Relaxed surfaces of NbAlPd6 (P4/mmm)

Miller indices refer to the conventional cell with roughly a = 3.9 Å, c = 7.8 Å. A slab's termination, or an adsorbate's site, needn't be the most stable one. Unless it was free, the lattice is the bulk crystal's, which may come from another functional.

A (001) slab (2 Al, 2 Nb and 12 Pd atoms), relaxed in r2SCAN with the first 8 atoms held:
16
Lattice="3.9548 0 0 0 3.9548 0 0 0 28.1673" pbc="T T F"
Nb 0 0 11.217
Pd 1.977 1.977 11.217
Pd 1.977 0 13.123
Pd 0 1.977 13.123
Pd 0 0 15.044
Al 1.977 1.977 15.044
Pd 1.977 0 16.966
Pd 0 1.977 16.966
Pd 0 0 7.243
Al 1.977 1.977 7.624
Pd 1.977 0 9.279
Pd 0 1.977 9.279
Nb 0 0 18.913
Pd 1.977 1.977 18.859
Pd 1.977 0 20.721
Pd 0 1.977 20.721

A (112) slab (5 Al, 5 Nb and 30 Pd atoms), relaxed in r2SCAN:
40
Lattice="5.5929 0 0 0 9.48 0 0 0 23.821" pbc="T T F"
Pd 0 3.057 7.345
Pd 1.394 0.702 7.414
Pd 4.199 0.702 7.414
Pd 1.407 5.489 7.363
Pd 4.185 5.489 7.363
Pd 0 7.797 7.359
Al 2.796 3.033 7.607
Nb 2.796 7.872 7.598
Nb 0 6.16 9.538
Al 0 1.47 9.622
Pd 1.383 3.8 9.647
Pd 4.21 3.8 9.647
Pd 2.796 1.385 9.66
Pd 2.796 6.158 9.656
Pd 1.389 8.525 9.687
Pd 4.204 8.525 9.687
Pd 1.394 2.176 11.898
Pd 4.199 2.176 11.898
Pd 0 4.531 11.911
Nb 2.796 4.531 11.911
Pd 1.394 6.885 11.923
Pd 4.199 6.885 11.923
Pd 0 9.271 11.911
Al 2.796 9.271 11.911
Pd 1.389 0.536 14.134
Pd 4.204 0.536 14.134
Pd 2.796 2.903 14.165
Pd 1.383 5.261 14.174
Pd 4.21 5.261 14.174
Al 0 7.591 14.199
Pd 2.796 7.676 14.161
Nb 0 2.901 14.283
Nb 2.796 1.189 16.223
Al 2.796 6.028 16.214
Pd 1.394 8.359 16.407
Pd 4.199 8.359 16.407
Pd 0 1.264 16.462
Pd 1.407 3.572 16.458
Pd 4.185 3.572 16.458
Pd 0 6.004 16.476

A (113) slab (12 Al, 12 Nb and 72 Pd atoms), relaxed in r2SCAN:
96
Lattice="5.5929 0 0 0 22.7131 0 0 0 26.089" pbc="T T F"
Pd 0 2.406 7.503
Al 2.796 2.898 7.719
Pd 1.379 4.995 7.807
Pd 4.214 4.995 7.807
Pd 1.38 16.542 7.929
Pd 4.213 16.542 7.929
Pd 0 7.258 8.296
Pd 2.796 18.778 8.362
Nb 2.796 7.262 8.514
Nb 0 18.738 8.636
Pd 1.399 9.557 8.749
Pd 4.194 9.557 8.749
Pd 2.796 0.706 8.775
Pd 1.408 21.075 8.995
Pd 4.185 21.075 8.995
Pd 0 11.839 9.235
Al 0 0.592 9.253
Al 2.796 11.87 9.457
Pd 1.399 14.212 9.686
Pd 4.194 14.212 9.686
Pd 1.384 2.898 9.835
Pd 4.209 2.898 9.835
Nb 0 5.225 10.091
Nb 2.796 16.524 10.127
Pd 2.796 5.215 10.184
Pd 0 16.475 10.28
Pd 1.394 7.519 10.716
Pd 4.199 7.519 10.716
Pd 1.408 18.81 10.769
Pd 4.185 18.81 10.769
Pd 2.796 9.838 11.064
Al 0 9.9 11.077
Pd 0 21.068 11.288
Al 2.796 21.148 11.255
Pd 1.421 0.72 11.486
Pd 4.172 0.72 11.486
Pd 1.385 12.176 11.645
Pd 4.208 12.176 11.645
Nb 0 14.475 12.083
Pd 2.796 14.485 12.053
Pd 0 3.041 12.19
Nb 2.796 3.084 12.191
Pd 1.384 5.368 12.521
Pd 4.208 5.368 12.521
Pd 1.401 16.778 12.658
Pd 4.192 16.778 12.658
Pd 0 7.7 13.029
Al 2.796 7.737 13.012
Al 0 19.097 13.077
Pd 2.796 19.133 13.06
Pd 1.395 10.056 13.431
Pd 4.198 10.056 13.431
Pd 1.412 21.466 13.568
Pd 4.181 21.466 13.568
Nb 0 1.037 13.898
Pd 2.796 1.08 13.899
Pd 0 12.349 14.036
Nb 2.796 12.359 14.006
Pd 1.412 14.658 14.444
Pd 4.181 14.658 14.444
Pd 1.375 3.401 14.603
Pd 4.218 3.401 14.603
Al 0 5.686 14.834
Pd 2.796 5.766 14.801
Al 2.796 16.934 15.012
Pd 0 16.996 15.025
Pd 1.388 8.024 15.32
Pd 4.204 8.024 15.32
Pd 1.403 19.315 15.373
Pd 4.19 19.315 15.373
Pd 2.796 10.359 15.809
Pd 0 21.619 15.905
Nb 0 10.31 15.962
Nb 2.796 21.608 15.998
Pd 1.413 1.222 16.254
Pd 4.18 1.222 16.254
Pd 1.397 12.622 16.403
Pd 4.196 12.622 16.403
Al 0 14.964 16.632
Al 2.796 3.529 16.836
Pd 2.796 14.995 16.854
Pd 1.388 5.759 17.094
Pd 4.205 5.759 17.094
Pd 0 3.414 17.313
Pd 1.397 17.277 17.34
Pd 4.195 17.277 17.34
Nb 2.796 8.096 17.453
Nb 0 19.572 17.575
Pd 0 8.056 17.727
Pd 2.796 19.576 17.793
Pd 1.416 10.292 18.16
Pd 4.176 10.292 18.16
Pd 1.418 21.839 18.282
Pd 4.175 21.839 18.282
Al 0 1.223 18.37
Pd 2.796 1.715 18.586

A (111) slab (8 Al, 8 Nb and 48 Pd atoms), relaxed in r2SCAN:
64
Lattice="5.5929 0 0 0 16.2984 0 0 0 25.2866" pbc="T T F"
Pd 2.796 2.505 7.445
Al 0 2.452 7.759
Pd 1.401 0.266 8.069
Pd 4.192 0.266 8.069
Pd 1.386 8.486 8.162
Pd 4.207 8.486 8.162
Pd 2.796 14.27 8.636
Pd 0 6.245 8.724
Nb 2.796 6.379 8.937
Nb 0 14.424 8.856
Pd 1.412 3.995 9.273
Pd 4.181 3.995 9.273
Pd 1.361 12.084 9.261
Pd 4.231 12.084 9.261
Al 2.796 1.7 9.911
Pd 2.796 9.891 9.968
Pd 0 1.585 10.106
Al 0 9.836 10.079
Pd 1.41 15.591 10.672
Pd 4.183 15.591 10.672
Pd 1.4 7.64 10.79
Pd 4.193 7.64 10.79
Nb 0 5.283 11.223
Nb 2.796 13.277 11.153
Pd 2.796 5.311 11.316
Pd 0 13.353 11.357
Pd 1.399 3.063 11.947
Pd 4.194 3.063 11.947
Pd 1.391 11.094 11.992
Pd 4.202 11.094 11.992
Pd 2.796 0.766 12.455
Al 0 0.698 12.601
Al 2.796 8.883 12.685
Pd 0 8.815 12.832
Pd 1.398 6.518 13.339
Pd 4.195 6.518 13.339
Pd 1.405 14.786 13.295
Pd 4.188 14.786 13.295
Pd 2.796 12.527 13.93
Pd 0 4.27 13.97
Nb 2.796 4.299 14.063
Nb 0 12.602 14.134
Pd 1.396 1.941 14.497
Pd 4.197 1.941 14.497
Pd 1.387 10.289 14.615
Pd 4.206 10.289 14.615
Pd 2.796 7.996 15.181
Al 2.796 16.044 15.208
Pd 0 15.988 15.319
Al 0 7.881 15.376
Pd 1.385 5.586 16.014
Pd 4.208 5.586 16.014
Pd 1.435 13.795 16.025
Pd 4.158 13.795 16.025
Nb 0 3.202 16.349
Nb 2.796 11.455 16.431
Pd 2.796 3.336 16.562
Pd 0 11.609 16.65
Pd 1.41 1.095 17.125
Pd 4.182 1.095 17.125
Pd 1.396 9.315 17.218
Pd 4.197 9.315 17.218
Al 2.796 7.129 17.528
Pd 0 7.076 17.842

A (001) slab (8 Al, 8 Nb and 48 Pd atoms), relaxed in r2SCAN:
64
Lattice="5.5929 0 0 0 11.1858 0 0 0 30.0888" pbc="T T F"
Pd 0 0.298 7.325
Pd 2.796 2.498 7.325
Al 2.796 0.086 7.781
Al 0 2.71 7.781
Pd 1.42 4.193 9.272
Pd 4.173 4.193 9.272
Pd 1.376 9.789 9.272
Pd 4.217 9.789 9.272
Pd 1.398 6.991 9.364
Pd 4.195 6.991 9.364
Pd 1.398 1.398 9.469
Pd 4.195 1.398 9.469
Nb 0 5.593 11.122
Nb 2.796 8.389 11.122
Pd 2.796 5.52 11.23
Pd 0 8.462 11.23
Pd 0 2.889 11.289
Nb 2.796 2.864 11.268
Nb 0 11.118 11.268
Pd 2.796 11.093 11.289
Pd 1.398 1.398 13.086
Pd 4.195 1.398 13.086
Pd 1.398 6.991 13.056
Pd 4.195 6.991 13.056
Pd 1.396 4.207 13.232
Pd 4.197 4.207 13.232
Pd 1.4 9.775 13.232
Pd 4.193 9.775 13.232
Pd 0 0.134 15.047
Pd 2.796 2.663 15.047
Al 2.796 5.628 15.031
Pd 0 5.727 15.042
Pd 2.796 8.255 15.042
Al 0 8.354 15.031
Al 2.796 0.035 15.058
Al 0 2.761 15.058
Pd 1.4 4.183 16.856
Pd 4.193 4.183 16.856
Pd 1.396 9.8 16.856
Pd 4.197 9.8 16.856
Pd 1.398 1.398 17.033
Pd 4.195 1.398 17.033
Pd 1.398 6.991 17.002
Pd 4.195 6.991 17.002
Nb 0 5.525 18.821
Pd 2.796 5.5 18.8
Pd 0 8.482 18.8
Nb 2.796 8.457 18.821
Pd 0 2.869 18.858
Pd 2.796 11.113 18.858
Nb 0 0 18.966
Nb 2.796 2.796 18.966
Pd 1.398 6.991 20.62
Pd 4.195 6.991 20.62
Pd 1.398 1.398 20.724
Pd 4.195 1.398 20.724
Pd 1.376 4.196 20.816
Pd 4.217 4.196 20.816
Pd 1.42 9.786 20.816
Pd 4.173 9.786 20.816
Al 2.796 5.679 22.308
Al 0 8.303 22.308
Pd 0 5.891 22.764
Pd 2.796 8.091 22.764
